Relaxed structures: amorphous SiO2/HfO2 with an oxide layer of 50% C and 50% Cs

Each slab has the added oxide between SiO2 below and HfO2 above. Learned potentials melted, quenched and relaxed it. DFT then relaxed only its middle, for up to 12 steps.

A slab (C4Cs4Hf24O106Si24), relaxed in r2SCAN:
162
Lattice="10.5 0 0 0 10.5 0 0 0 31" pbc="T T F"
O 9.567 7.525 5.392
O 6.724 8.22 5.371
O 1.742 6.793 5.848
O 4.538 7.1 5.892
Si 8.147 7.855 6.16
Si 5.357 8.448 6.309
Si 0.199 6.823 6.371
O 7.968 3.675 6.541
O 10.166 5.298 6.62
Si 3.17 6.574 6.62
O 4.016 9.436 6.651
O 6.979 1.038 6.833
O 5.403 3.307 6.821
O 3.407 5.007 6.872
O 8.493 9.266 6.942
O 7.877 6.436 7.005
Si 6.842 2.643 7.169
Si 8.683 5.002 7.226
O 6.141 8.973 7.666
Si 7.304 10.127 7.654
Si 4.506 4.257 7.788
O 0.11 7.643 7.772
O 3.148 7.397 8.025
Si 3.329 9.028 8.1
O 1.824 9.548 8.349
O 5.345 5.358 8.701
O 6.963 2.756 8.779
O 3.683 3.305 8.799
O 8.854 4.557 8.8
Si 0.592 8.653 8.936
O 7.638 0.006 9.18
O 9.391 1.949 9.426
O 4.172 9.455 9.416
O 10.077 9.801 9.42
Si 8.334 3.191 9.517
Si 9.04 0.418 9.888
O 0.858 7.676 10.209
Si 5.289 5.762 10.297
Si 3.319 3.541 10.354
O 1.859 4.278 10.509
O 4.49 7.139 10.58
Si 4.516 8.74 10.813
O 6.762 5.998 10.945
O 7.911 3.382 11.049
O 4.468 4.539 10.996
O 3.244 2.146 11.142
O 8.903 0.403 11.488
O 5.945 9.203 11.457
O 9.183 6.914 11.606
Si 0.27 7.322 11.68
O 3.409 9.18 11.912
Si 1.2 4.436 11.988
O 10.22 3.806 12.136
Si 7.755 6.39 12.177
O 1.362 0.779 12.312
O 1.084 6.035 12.307
Si 8.657 3.604 12.457
O 0.418 8.668 12.542
Si 2.553 1.871 12.626
O 2.151 3.486 12.946
O 8.014 5 13.039
Si 6.39 9.034 13.022
Si 8.675 0.629 13.067
O 7.069 7.543 13.122
O 3.807 1.002 13.292
Si 0.858 10.044 13.27
O 8.429 2.244 13.352
Si 3.631 9.877 13.378
O 7.384 10.231 13.484
O 9.955 0.094 13.921
O 5.021 9.199 13.934
O 2.201 9.594 14.147
O 1.717 1.781 14.666
O 10.151 6.992 14.948
Cs 4.428 3.939 15.236
C 9.735 5.98 15.346
O 9.355 4.902 15.576
C 2.024 1.624 15.873
O 3.249 1.585 16.331
O 5.635 6.736 16.536
O 1.123 1.568 16.824
Cs 8.867 2.277 17.014
C 6.351 6.004 17.089
O 8.112 7.506 17.071
Cs 2.324 7.344 17.188
O 6.869 5.07 17.572
O 10.091 6.695 17.736
C 9.157 7.55 17.788
O 3.125 4.018 17.976
Cs 6.553 9.853 18.151
Hf 2.522 2.18 18.347
O 9.28 8.609 18.624
O 4.033 1.112 19.267
O 0.942 3.186 19.324
O 4.463 8.672 19.471
O 1.437 0.737 19.637
O 8.773 0.746 19.551
O 8.412 3.489 19.601
O 5.061 6.028 19.645
O 1.506 8.708 19.642
O 5.149 3.502 19.698
O 1.521 5.81 19.735
O 8.448 5.99 19.812
Hf 3.42 4.807 19.87
Hf 10.246 9.935 19.925
Hf 10.154 4.716 20.03
Hf 6.762 4.684 20.144
Hf 3.103 9.888 20.167
O 6.782 8.444 20.945
O 3.021 3.206 21.031
Hf 4.978 2.042 21.146
Hf 8.364 1.991 21.122
Hf 4.981 7.501 21.103
Hf 1.257 2.143 21.234
Hf 1.478 7.282 21.192
Hf 8.357 7.363 21.255
O 10.063 8.499 21.305
O 6.588 0.824 21.503
O 10.128 3.308 21.502
O 6.75 3.289 21.558
O 3.245 6 21.604
O 3.161 8.512 21.648
O 10.225 0.701 21.651
O 3.242 0.756 21.706
O 6.665 6.002 21.705
O 10.274 5.97 21.654
O 1.431 1.895 23.315
O 4.942 1.896 23.312
O 8.436 1.902 23.312
O 1.439 7.144 23.307
O 4.934 7.147 23.31
O 8.435 7.149 23.307
O 1.437 4.615 23.503
O 4.935 4.617 23.5
O 8.436 4.622 23.507
O 1.434 9.867 23.505
O 4.935 9.869 23.509
O 8.434 9.872 23.503
Hf 3.185 0.481 23.795
Hf 6.685 0.487 23.797
Hf 10.184 0.487 23.796
Hf 3.186 5.733 23.79
Hf 6.685 5.735 23.79
Hf 10.187 5.733 23.79
Hf 1.435 3.148 24.898
Hf 4.936 3.15 24.894
Hf 8.435 3.149 24.899
Hf 1.434 8.395 24.893
Hf 4.934 8.396 24.896
Hf 8.434 8.399 24.892
O 3.187 1.852 25.265
O 6.689 1.855 25.273
O 10.182 1.853 25.273
O 3.186 4.294 25.32
O 6.683 4.298 25.319
O 10.186 4.296 25.322
O 3.185 7.1 25.265
O 6.684 7.104 25.264
O 10.187 7.103 25.262
O 3.182 9.543 25.324
O 6.685 9.545 25.322
O 10.183 9.544 25.32

A slab (C4Cs4Hf24O106Si24), relaxed in r2SCAN:
162
Lattice="10.5 0 0 0 10.5 0 0 0 31" pbc="T T F"
O 8.241 4.316 5.464
O 5.349 4.508 5.596
O 0.232 5.026 5.583
O 10.277 2.437 5.985
O 2.716 5.594 5.997
O 0.695 7.567 6.053
Si 9.689 3.949 6.169
O 0.072 10.287 6.232
Si 6.854 4.629 6.278
O 8.18 1.117 6.425
Si 1.188 6.043 6.401
O 2.595 9.152 6.412
Si 3.985 4.705 6.522
O 5.634 1.477 6.645
Si 0.996 9.025 6.72
Si 9.772 1.103 6.783
O 3.477 3.138 6.76
O 6.851 6.189 6.788
O 5.046 8.304 7.225
Si 7.044 1.832 7.34
O 6.988 3.467 7.43
Si 4.295 1.884 7.457
Si 3.743 9.258 7.561
Si 5.669 6.847 7.728
O 3.729 0.395 7.775
O 9.613 4.097 7.796
O 4.532 5.652 7.772
O 0.929 5.877 8.011
O 0.747 9.041 8.331
O 9.845 1.242 8.435
O 7.288 1.22 8.836
O 4.702 2.615 8.842
Si 10.188 5.199 8.835
O 3.22 8.6 8.954
O 8.946 6.193 9.119
O 6.398 7.083 9.153
Si 8.744 1.253 9.64
Si 1.717 8.582 9.555
O 2.968 4.733 9.988
Si 7.66 6.503 10.032
Si 3.863 3.33 10.09
O 0.372 4.761 10.218
O 1.573 7.112 10.161
O 9.129 2.543 10.564
O 8.794 0.004 10.7
O 2.794 2.255 10.704
Si 1.734 5.569 10.674
O 1.619 9.702 10.698
O 7.29 5.241 10.979
O 8.044 7.711 11.026
O 5.018 3.66 11.135
Cs 4.971 8.331 11.902
Si 9.602 2.715 12.132
Si 2.348 2.214 12.282
O 1.677 5.748 12.266
Si 1.575 9.817 12.317
Si 9.054 10.437 12.324
O 0.734 2.636 12.372
Si 4.71 4.239 12.645
Si 7.522 4.908 12.578
O 10.15 7.36 12.624
Si 8.585 7.644 12.564
O 2.454 0.628 12.741
O 8.927 4.068 12.722
O 0.066 10.111 12.736
O 4.374 5.746 12.845
O 8.847 1.447 12.892
O 2.043 8.391 12.932
O 8.21 9.202 13.006
O 3.443 3.148 13.084
O 6.299 4.067 13.235
Si 1.143 6.969 13.24
O 7.759 6.409 13.266
O 1.149 6.622 14.754
Cs 4.018 6.801 15.628
O 9.439 8.036 15.767
C 10.488 8.55 15.891
O 0.955 9.209 16.045
O 5.471 9.449 16.45
Cs 10.33 5.051 16.807
O 2.778 2.355 17.288
O 3.424 9.427 17.324
C 4.666 9.853 17.316
Cs 7.982 0.272 17.462
C 3.767 2.87 17.637
O 2.562 5.291 17.802
O 4.788 3.4 17.939
O 5.02 0.239 18.217
O 0.514 7.553 18.361
Hf 1.894 8.967 18.63
O 0.769 0.035 18.668
C 3.071 5.72 18.835
O 3.486 6.944 18.999
O 3.263 4.922 19.904
O 8.692 5.819 19.926
O 6.339 2.067 20
O 5.839 5.573 20.044
O 9.113 1.728 20.07
Hf 10.019 7.259 20.128
O 6.145 8.99 20.132
O 8.923 9.103 20.084
O 3.546 9.289 20.062
O 3.777 2.018 20.184
Hf 5.148 0.371 20.332
Hf 10.243 0.171 20.423
Hf 5.151 3.68 20.416
Hf 5.07 7.362 20.53
O 1.012 8.785 20.6
O 0.968 6.277 21.005
Hf 7.879 2.098 21.599
O 1.362 0.5 21.656
O 1.337 3.558 21.703
Hf 7.779 5.482 21.656
Hf 7.65 9.031 21.71
O 6.62 0.331 21.793
Hf 2.569 2.073 21.774
O 6.57 3.789 21.794
Hf 2.3 5.233 21.786
Hf 2.531 9.22 21.775
O 6.52 7.246 21.948
O 3.639 7.315 22.026
O 3.947 3.781 22.143
O 9.093 7.328 22.126
O 9.12 0.2 22.211
O 3.919 0.259 22.163
O 8.99 3.817 22.199
O 2.712 2.033 23.824
O 7.961 2.026 23.825
O 2.711 5.528 23.824
O 7.96 5.53 23.824
O 2.71 9.026 23.823
O 7.96 9.029 23.826
O 5.24 2.028 24.022
O 10.491 2.027 24.021
O 5.24 5.529 24.02
O 10.489 5.523 24.021
O 5.241 9.028 24.021
O 10.487 9.026 24.021
Hf 4.128 0.277 24.305
Hf 9.376 0.278 24.307
Hf 4.126 3.778 24.308
Hf 9.376 3.775 24.308
Hf 4.126 7.279 24.306
Hf 9.375 7.275 24.307
Hf 1.464 2.027 25.411
Hf 6.713 2.027 25.411
Hf 1.463 5.524 25.411
Hf 6.712 5.528 25.41
Hf 1.462 9.025 25.408
Hf 6.714 9.027 25.412
O 0.319 0.277 25.834
O 2.76 0.279 25.776
O 5.568 0.277 25.836
O 8.011 0.281 25.782
O 0.317 3.775 25.837
O 2.76 3.78 25.783
O 5.566 3.779 25.835
O 8.008 3.778 25.779
O 0.319 7.275 25.831
O 2.761 7.277 25.781
O 5.569 7.28 25.834
O 8.011 7.278 25.783

A slab (C4Cs4Hf24O106Si24), relaxed in r2SCAN:
162
Lattice="10.5 0 0 0 10.5 0 0 0 30" pbc="T T F"
O 6.974 1.133 5.001
O 1.548 0.157 5.225
O 4.211 0.313 5.181
O 9.504 0.503 5.191
O 8.792 3.213 5.191
Si 8.408 1.641 5.589
O 10.424 8.464 5.718
O 9.564 5.928 5.839
Si 5.689 0.572 5.851
Si 2.854 0.858 5.897
Si 0.152 10.073 5.884
O 3.076 2.492 5.972
Si 8.686 4.574 6.136
O 7.142 5.053 6.117
O 6.045 9.573 6.346
Si 9.586 7.378 6.616
O 4.683 4.481 6.734
O 8.088 7.968 6.715
O 5.433 1.809 6.888
Si 4.251 2.934 7.034
O 8.391 1.663 7.224
Si 5.97 5.375 7.181
O 5.741 6.997 7.26
Si 6.633 8.383 7.258
O 2.651 0.529 7.507
O 0.215 10.229 7.52
O 0.504 2.255 7.562
O 9.149 4.119 7.63
Si 9.465 2.589 8.026
Si 1.196 0.878 8.141
O 10.138 7.206 8.149
O 3.826 2.789 8.573
O 6.43 4.784 8.617
O 6.766 9.087 8.7
O 9.325 2.353 9.62
Si 0.068 6.987 9.696
O 0.84 0.751 9.765
O 0.302 5.429 10.045
Si 7.257 9.842 10.002
O 8.808 10.301 9.973
Si 3.606 3.316 10.056
Si 6.125 4.634 10.211
O 6.322 0.629 10.303
O 2.054 3.558 10.341
O 4.467 4.644 10.35
Si 9.817 1.011 10.372
O 1.377 7.777 10.381
O 9.357 7.534 10.652
O 3.955 1.982 10.925
O 6.701 3.356 10.893
O 6.643 6.068 10.88
Si 1.191 4.639 11.196
O 7.037 8.777 11.189
Si 5.098 0.944 11.293
O 4.387 9.962 11.523
O 2.32 5.743 11.76
Si 6.776 7.328 11.826
Si 1.804 7.254 11.896
O 9.667 1.184 12.019
Si 9.5 7.735 12.26
O 0.414 3.955 12.362
O 5.369 7.557 12.624
O 2.853 8.236 12.696
Si 4.368 8.836 12.679
O 9.713 9.26 12.714
O 5.515 1.439 12.808
O 0.401 7.1 12.759
O 8.084 7.123 12.841
Cs 8.246 3.883 12.948
Si 9.145 0.157 13.188
O 7.539 10.436 13.328
Cs 2.079 1.966 13.455
Si 6.083 0.377 13.861
O 4.964 9.675 14.011
O 9.643 0.745 14.672
O 6.462 1.091 15.276
O 9.424 9.222 15.695
C 9.392 10.457 15.862
O 3.375 4.567 15.954
C 5.705 1.573 16.354
O 5.581 2.78 16.422
Cs 6.721 8.386 16.372
O 1.867 10.283 16.448
C 4.307 4.997 16.457
C 1.866 9.112 16.511
Cs 8.741 3.434 16.64
O 1.905 7.954 16.555
O 9.146 0.658 16.88
O 5.273 5.513 16.861
O 5.314 0.65 17.111
O 0.112 4.627 18.915
O 0.232 9.864 18.933
O 3.611 9.869 18.939
O 7.164 9.868 18.893
O 3.6 1.846 19.046
O 0.192 1.856 18.967
O 7.221 1.859 18.953
O 3.629 4.637 18.959
O 7.215 4.641 18.952
O 0.138 7.074 19.043
O 3.658 7.075 19.01
O 7.176 7.097 18.985
Hf 8.944 0.526 19.198
Hf 5.382 0.573 19.256
Hf 1.917 0.553 19.383
Hf 1.889 5.805 19.388
Hf 5.406 5.788 19.376
Hf 8.921 5.816 19.461
Hf 0.148 3.188 20.479
Hf 3.65 3.217 20.489
Hf 7.177 3.18 20.475
Hf 0.172 8.497 20.481
Hf 3.663 8.477 20.47
Hf 7.157 8.503 20.467
O 5.419 4.335 20.74
O 5.41 9.591 20.693
O 8.918 9.602 20.68
O 8.92 4.344 20.82
O 1.88 4.351 20.762
O 1.919 9.605 20.807
O 5.433 1.827 20.912
O 8.93 1.799 20.899
O 5.424 7.06 20.939
O 1.879 1.826 20.972
O 1.911 7.07 20.954
O 8.896 7.096 20.986
O 0.163 2.974 22.632
O 3.656 2.974 22.629
O 7.167 2.972 22.632
O 0.162 8.222 22.625
O 3.659 8.221 22.624
O 7.167 8.221 22.626
O 0.16 0.445 22.826
O 3.658 0.445 22.824
O 7.164 0.444 22.821
O 0.159 5.693 22.825
O 3.662 5.694 22.824
O 7.16 5.692 22.82
Hf 1.909 1.561 23.115
Hf 5.41 1.558 23.108
Hf 8.912 1.562 23.113
Hf 1.909 6.808 23.106
Hf 5.412 6.808 23.109
Hf 8.911 6.81 23.107
Hf 0.159 4.223 24.218
Hf 3.659 4.222 24.216
Hf 7.16 4.224 24.215
Hf 0.16 9.47 24.212
Hf 3.659 9.469 24.211
Hf 7.162 9.473 24.211
O 1.909 0.116 24.641
O 5.411 0.117 24.633
O 8.91 0.119 24.64
O 1.912 2.926 24.591
O 5.407 2.927 24.579
O 8.915 2.928 24.59
O 1.909 5.37 24.639
O 5.412 5.37 24.642
O 8.906 5.371 24.638
O 1.913 8.173 24.581
O 5.411 8.176 24.579
O 8.913 8.176 24.582

A slab (C4Cs4Hf24O106Si24), relaxed in r2SCAN:
162
Lattice="10.5 0 0 0 10.5 0 0 0 31" pbc="T T F"
O 3.003 5.303 5.484
O 2.218 7.992 5.517
O 0.328 6.162 5.717
O 0.389 10.054 5.754
O 3.007 0.001 6.047
O 3.948 2.685 6.038
Si 1.937 6.441 6.022
O 8.006 0.011 6.175
O 9.13 8.247 6.243
Si 4.059 4.326 6.33
O 5.602 4.932 6.264
Si 1.809 9.397 6.279
O 8.254 5.712 6.482
Si 9.46 9.825 6.538
Si 9.542 6.713 6.595
Si 3.913 1.186 6.756
O 5.473 0.71 6.912
Si 6.841 5.403 7.261
Si 6.946 0.243 7.418
O 2.064 6.485 7.647
O 3.537 4.511 7.811
O 1.465 8.93 7.842
O 9.767 10.467 8.028
O 6.519 6.773 8.085
O 10.076 6.903 8.122
O 3.166 1.264 8.202
O 7.048 4.171 8.317
O 6.835 9.361 8.288
O 7.665 1.368 8.37
Si 1.074 7.456 8.482
Si 9.141 1.09 9.044
Si 6.793 7.977 9.144
O 10.055 2.446 9.28
Si 3.524 4.232 9.361
O 4.904 3.45 9.637
Si 2.838 0.747 9.689
O 2.231 3.433 9.766
Si 6.446 3.817 9.76
O 3.267 9.654 9.885
O 1.177 7.177 10.069
O 5.519 8.2 10.149
O 1.379 1.138 10.168
O 3.653 5.635 10.167
O 8.04 7.725 10.156
Si 0.787 2.879 10.337
O 8.943 0.348 10.485
O 0.197 4.588 10.516
O 6.585 5.189 10.629
O 3.933 1.458 10.675
O 7.076 2.648 10.715
Si 4.29 8.918 10.897
Si 0.632 6 11.11
Si 3.474 6.158 11.667
Si 8.465 7.574 11.72
O 3.554 7.765 11.764
O 9.87 6.764 11.879
O 0.769 2.697 11.996
Si 9.018 0.146 12.064
O 4.719 9.963 12.096
Si 4.161 1.008 12.175
Si 6.385 5.379 12.207
O 1.95 5.815 12.161
Si 6.864 2.424 12.31
O 8.553 9.084 12.389
O 4.781 5.602 12.551
O 7.338 6.67 12.576
O 10.482 0.312 12.765
O 7.983 1.292 12.758
O 5.385 1.901 12.795
O 2.733 1.03 12.98
O 6.926 3.982 12.952
Si 1.101 1.548 13.088
O 0.903 1.959 14.598
Cs 3.247 8.861 14.585
Cs 8.35 5.905 15.443
O 6.088 7.96 15.363
Cs 9.371 0.323 15.721
Cs 2.367 3.963 15.964
O 0.71 6.663 15.993
C 6.41 8.645 16.323
O 5.94 9.884 16.548
C 1.194 7.422 16.852
O 0.8 8.689 17.036
O 7.237 8.271 17.287
O 2.134 7.09 17.712
O 4.494 4.113 18.313
Hf 6.564 9.899 18.543
O 5.105 6.268 18.626
O 5.078 0.589 18.942
O 7.998 0.63 18.935
C 4.403 5.185 18.877
Hf 1.62 8.775 18.966
O 1.671 0.232 19.112
O 3.591 5.408 19.947
O 0.09 8.372 20.036
O 6.34 8.546 20.132
O 9.374 5.174 20.26
O 3.254 8.241 20.255
O 3.102 2.828 20.395
O 6.664 2.969 20.419
Hf 4.916 1.742 20.489
O 10.228 2.36 20.563
O 7.192 5.773 20.579
Hf 4.903 7.026 20.557
Hf 1.624 1.414 20.706
Hf 8.258 1.561 20.707
C 8.387 5.504 20.965
O 3.542 0.522 21.383
O 6.403 0.626 21.436
O 8.759 10.332 21.601
O 1.379 5.148 21.771
Hf 3.114 4.244 21.863
Hf 10.216 8.887 21.905
O 1.171 10.36 21.887
Hf 10.319 3.966 21.951
Hf 6.54 4.171 22.049
O 4.922 5.492 21.988
Hf 6.907 9.289 21.979
Hf 2.991 9.249 22.05
O 8.514 5.293 22.267
O 8.368 2.789 22.439
O 4.921 2.916 22.419
O 4.955 8.282 22.355
O 1.49 2.725 22.473
O 1.467 7.95 22.514
O 8.422 7.993 22.454
O 3.189 3.956 24.114
O 6.686 3.957 24.111
O 10.187 3.958 24.111
O 3.189 9.204 24.098
O 6.693 9.207 24.097
O 10.196 9.204 24.095
O 3.191 1.429 24.302
O 6.689 1.431 24.306
O 10.192 1.431 24.299
O 3.193 6.674 24.297
O 6.691 6.678 24.29
O 10.191 6.677 24.295
Hf 1.441 2.545 24.593
Hf 4.94 2.546 24.598
Hf 8.441 2.546 24.595
Hf 1.442 7.792 24.578
Hf 4.941 7.793 24.576
Hf 8.441 7.795 24.576
Hf 3.191 5.21 25.696
Hf 6.69 5.213 25.691
Hf 10.189 5.21 25.693
Hf 3.19 10.453 25.686
Hf 6.691 10.455 25.687
Hf 10.193 10.454 25.683
O 4.944 9.161 26.049
O 8.444 9.162 26.049
O 1.441 1.098 26.115
O 4.938 1.102 26.12
O 8.444 1.102 26.116
O 1.437 3.911 26.068
O 4.942 3.914 26.071
O 8.439 3.916 26.067
O 1.441 6.354 26.111
O 4.942 6.359 26.112
O 8.438 6.36 26.11
O 1.441 9.156 26.054

A slab (C4Cs4Hf24O106Si24), relaxed in r2SCAN:
162
Lattice="10.5 0 0 0 10.5 0 0 0 30" pbc="T T F"
O 7.656 1.917 5.227
O 2.867 2.865 5.191
O 5.545 3.432 5.158
O 0.218 3.483 5.153
O 0.972 0.906 5.29
O 0.403 8.743 5.347
O 8.999 10.304 5.346
O 10.279 6.094 5.464
O 8.203 4.44 5.562
Si 1.363 2.436 5.68
Si 7.058 3.302 5.775
Si 9.795 4.607 5.914
O 2.228 7.192 5.876
Si 0.024 10.211 5.868
Si 4.264 2.882 6.037
Si 7.805 0.562 6.091
Si 0.621 7.326 6.087
O 6.435 10.212 6.087
O 4.045 9.175 6.337
O 4.459 1.349 6.566
Si 3.308 7.849 6.885
Si 5.028 10.358 6.87
O 4.31 6.599 7.175
O 1.403 2.57 7.301
O 6.815 3.069 7.346
O 4.238 3.925 7.295
O 10.083 4.404 7.525
O 0.079 10.281 7.505
O 8.265 0.832 7.636
O 2.075 5.135 7.706
O 0.199 7.421 7.671
Si 3.682 5.298 7.928
Si 1.043 3.939 8.101
O 2.537 8.238 8.274
O 5.268 10.115 8.449
Si 9.358 0.05 8.558
Si 7.074 3.508 8.888
Si 1.12 7.842 8.91
O 8.534 9.277 9.109
O 7.896 4.86 9.186
O 4.008 5.441 9.499
O 10.003 1.071 9.637
O 0.817 3.519 9.624
O 5.658 3.385 9.786
O 7.478 2.226 9.901
O 1.822 6.744 9.937
O 0.502 8.916 9.906
Si 4.953 9.457 9.986
O 4.394 7.893 10.202
O 10.179 6.058 10.293
Si 0.448 2.131 10.43
Si 8.608 5.709 10.431
C 6.238 2.359 10.481
Si 3.452 6.614 10.466
O 7.793 7.121 10.528
Si 7.926 8.748 10.522
O 1.903 1.531 10.724
O 6.434 9.375 10.688
O 3.752 10.291 10.663
O 5.775 1.735 11.372
Si 1.027 6.171 11.464
Si 0.183 8.966 11.527
O 9.061 9.211 11.635
Si 2.589 0.378 11.655
O 10.099 2.584 11.726
O 8.515 4.756 11.745
O 2.793 6.109 11.853
O 1.214 10.055 12.092
O 0.567 7.556 12.204
O 0.623 4.893 12.38
Si 9.77 3.983 12.485
O 3.165 1.222 12.951
O 3.594 9.604 13.353
C 3.696 0.269 13.817
O 7.281 1.617 13.832
O 9.392 3.692 13.99
C 8.028 0.864 14.292
Cs 3.619 3.865 14.49
O 8.752 0.069 14.747
O 4.127 0.667 14.903
Si 9.445 4.024 15.589
O 8.626 5.37 16.021
O 0.495 4.085 16.054
Cs 7.329 7.931 16.101
Cs 2.059 8.968 16.18
O 8.591 2.96 16.452
O 5.886 4.366 17.127
O 3.136 4.966 17.132
O 0.575 6.755 17.341
Cs 5.508 1.288 17.431
O 10.444 0.581 17.525
O 9.74 8.955 17.589
Hf 7.746 4.459 17.669
Hf 1.298 4.957 17.667
C 9.71 10.151 17.991
Hf 4.614 4.934 18.578
O 6.447 9.443 18.703
O 8.552 6.093 18.754
O 5.989 6.624 18.756
O 3.534 9.678 18.861
O 8.957 0.002 18.994
O 8.376 3.007 18.973
O 3.89 3.076 18.982
O 1.017 3.329 18.992
O 3.484 6.678 19.069
Hf 10.207 7.343 19.056
Hf 10.101 1.895 19.258
Hf 4.944 8.24 19.375
O 0.809 5.777 19.683
O 6.305 4.462 19.904
O 1.268 1.057 20.07
O 1.195 8.361 20.08
Hf 2.614 2.81 20.368
Hf 7.392 6.333 20.445
Hf 7.418 9.828 20.386
O 6.622 1.133 20.506
Hf 2.478 10.005 20.469
O 8.861 8.038 20.615
Hf 2.321 6.605 20.671
Hf 7.391 2.942 20.777
O 3.246 4.747 20.928
O 6.336 8.162 20.871
O 3.624 1.179 21.002
O 9.158 1.568 20.979
O 3.644 8.263 21.04
O 8.537 4.753 21.106
O 0.223 2.989 22.575
O 5.472 2.988 22.573
O 0.225 6.49 22.576
O 5.475 6.49 22.576
O 0.224 9.989 22.575
O 5.474 9.989 22.576
O 2.946 2.987 22.77
O 8.196 2.986 22.769
O 2.945 6.485 22.77
O 8.197 6.486 22.771
O 2.946 9.984 22.771
O 8.196 9.986 22.771
Hf 4.059 1.236 23.058
Hf 9.31 1.236 23.058
Hf 4.059 4.735 23.058
Hf 9.311 4.735 23.059
Hf 4.061 8.236 23.06
Hf 9.31 8.237 23.059
Hf 1.474 2.985 24.159
Hf 6.723 2.985 24.159
Hf 1.474 6.484 24.161
Hf 6.724 6.484 24.16
Hf 1.474 9.983 24.16
Hf 6.724 9.984 24.159
O 0.178 1.238 24.532
O 5.427 1.24 24.531
O 0.178 4.738 24.533
O 5.428 4.738 24.531
O 0.177 8.24 24.535
O 5.427 8.239 24.534
O 2.619 1.234 24.581
O 7.869 1.234 24.581
O 2.62 4.734 24.584
O 7.87 4.734 24.583
O 2.619 8.232 24.583
O 7.869 8.234 24.582

A slab (C4Cs4Hf24O106Si24), relaxed in r2SCAN:
162
Lattice="10.5 0 0 0 10.5 0 0 0 30" pbc="T T F"
O 1.528 5.65 5.045
O 10.086 7.745 5.144
O 2.357 2.89 5.246
O 7.409 8.107 5.232
O 4.692 8.739 5.185
O 2.846 0.21 5.293
O 0.362 1.265 5.32
O 3.949 4.829 5.669
Si 0.961 7.053 5.726
O 2.122 8.178 5.664
O 8.904 10.155 5.714
Si 1.901 1.433 5.808
Si 2.369 4.428 5.799
O 8.444 2.309 5.945
Si 8.849 8.543 5.865
Si 3.306 9.261 5.892
O 6.804 4.389 5.958
Si 5.981 8.136 5.996
Si 9.491 1.085 6.165
Si 5.364 5.053 6.439
O 5.612 6.641 6.479
Si 8.04 3.655 6.769
O 9.398 4.539 7.02
O 0.579 6.617 7.243
O 1.598 4.3 7.255
O 6.166 9.104 7.303
O 1.927 1.31 7.441
O 8.875 8.168 7.439
O 3.611 9.394 7.491
O 9.86 1.13 7.752
Si 0.256 5.11 7.758
O 5.057 4.369 7.87
O 7.438 3.297 8.246
Si 4.966 9.235 8.382
Si 0.757 1.27 8.557
Si 6.076 3.78 8.975
Si 8.912 8.183 9.03
O 4.967 7.847 9.23
O 0.042 5.151 9.354
O 0.86 2.575 9.493
O 5.141 10.408 9.483
O 0.806 0.061 9.637
O 10.42 8.017 9.604
O 8.278 9.559 9.617
O 8.005 7.005 9.704
O 5.348 2.619 9.813
O 6.31 4.982 10.02
O 2.564 7.976 10.03
Si 4.06 7.737 10.566
Si 1.106 7.921 10.698
O 2.999 3.12 10.916
Si 1.442 2.742 11.005
Si 0.064 5.286 10.981
Si 5.246 10.357 11.118
Si 4.518 2.693 11.212
O 4.257 6.283 11.237
Si 8.203 9.736 11.232
Si 0.491 0.084 11.253
Si 8.035 6.78 11.329
Si 5.57 5.349 11.41
O 1.027 6.497 11.433
O 9.117 5.625 11.607
O 4.512 8.964 11.56
O 6.78 10.355 11.638
O 9.421 0.205 11.656
O 0.6 3.937 11.654
O 4.591 1.181 11.785
O 1.255 1.369 11.84
O 1.006 9.143 11.765
O 8.056 2.831 11.856
O 8.385 8.263 11.933
O 5.16 3.927 12.101
O 6.692 6.288 12.112
C 7.958 3.016 13.002
O 3.092 2.696 13.932
O 7.834 3.201 14.144
C 2.667 3.781 14.112
O 2.504 4.933 14.187
O 4.641 9.776 14.753
C 4.849 8.64 14.863
O 5.082 7.5 14.953
O 0.728 3.095 15.06
O 0.529 6.215 16.209
Cs 8.088 6.616 16.359
Cs 2.607 0.993 16.525
Hf 0.596 4.236 16.543
Cs 8.907 0.963 16.626
Cs 4.847 4.847 16.929
O 9.366 3.693 17.465
O 2.206 3.737 17.588
O 9.665 8.496 17.719
O 2.261 8.651 17.699
Hf 0.786 7.384 17.8
O 6.824 3.129 18.652
O 4.596 2.982 19.005
O 0.56 5.666 19.043
O 7.796 5.576 19.114
O 3.768 0.32 19.207
O 3.583 5.656 19.204
O 7.842 10.394 19.209
O 0.492 0.242 19.33
C 5.809 2.883 19.37
Hf 8.966 3.957 19.405
Hf 2.231 4.184 19.564
Hf 9.436 9.293 19.626
Hf 2.36 9.48 19.607
O 0.393 3.23 19.751
O 0.728 8.132 19.843
O 5.834 7.553 20.254
O 8.805 2.349 20.607
O 5.972 2.386 20.585
O 2.477 2.608 20.837
Hf 7.312 6.455 20.819
Hf 4.202 6.563 20.841
O 8.977 7.723 20.806
O 3.145 8.188 20.766
Hf 7.472 0.866 20.904
Hf 4.041 1.29 20.874
Hf 0.493 1.558 20.877
Hf 0.292 6.489 20.952
O 9.285 5.146 21.282
O 2.068 5.406 21.336
O 5.667 0.065 21.434
O 2.186 0.165 21.372
O 5.756 5.239 21.434
O 9.328 10.469 21.402
O 0.469 1.199 23.028
O 3.97 1.198 23.03
O 7.472 1.201 23.029
O 0.472 6.448 23.028
O 3.97 6.448 23.025
O 7.47 6.45 23.027
O 0.474 3.922 23.224
O 3.972 3.921 23.225
O 7.472 3.923 23.223
O 0.476 9.173 23.226
O 3.973 9.171 23.226
O 7.472 9.174 23.224
Hf 2.223 5.036 23.512
Hf 5.722 5.037 23.511
Hf 9.223 5.037 23.51
Hf 2.225 10.287 23.515
Hf 5.723 10.287 23.515
Hf 9.224 10.287 23.512
Hf 0.473 2.45 24.613
Hf 3.973 2.451 24.614
Hf 7.473 2.451 24.613
Hf 0.474 7.7 24.612
Hf 3.972 7.699 24.612
Hf 7.471 7.701 24.612
O 2.221 1.159 24.985
O 5.722 1.158 24.985
O 9.223 1.155 24.985
O 2.223 3.599 25.042
O 5.723 3.599 25.039
O 9.223 3.596 25.035
O 2.225 6.408 24.982
O 5.721 6.407 24.982
O 9.221 6.405 24.982
O 2.223 8.848 25.044
O 5.722 8.848 25.04
O 9.223 8.845 25.035
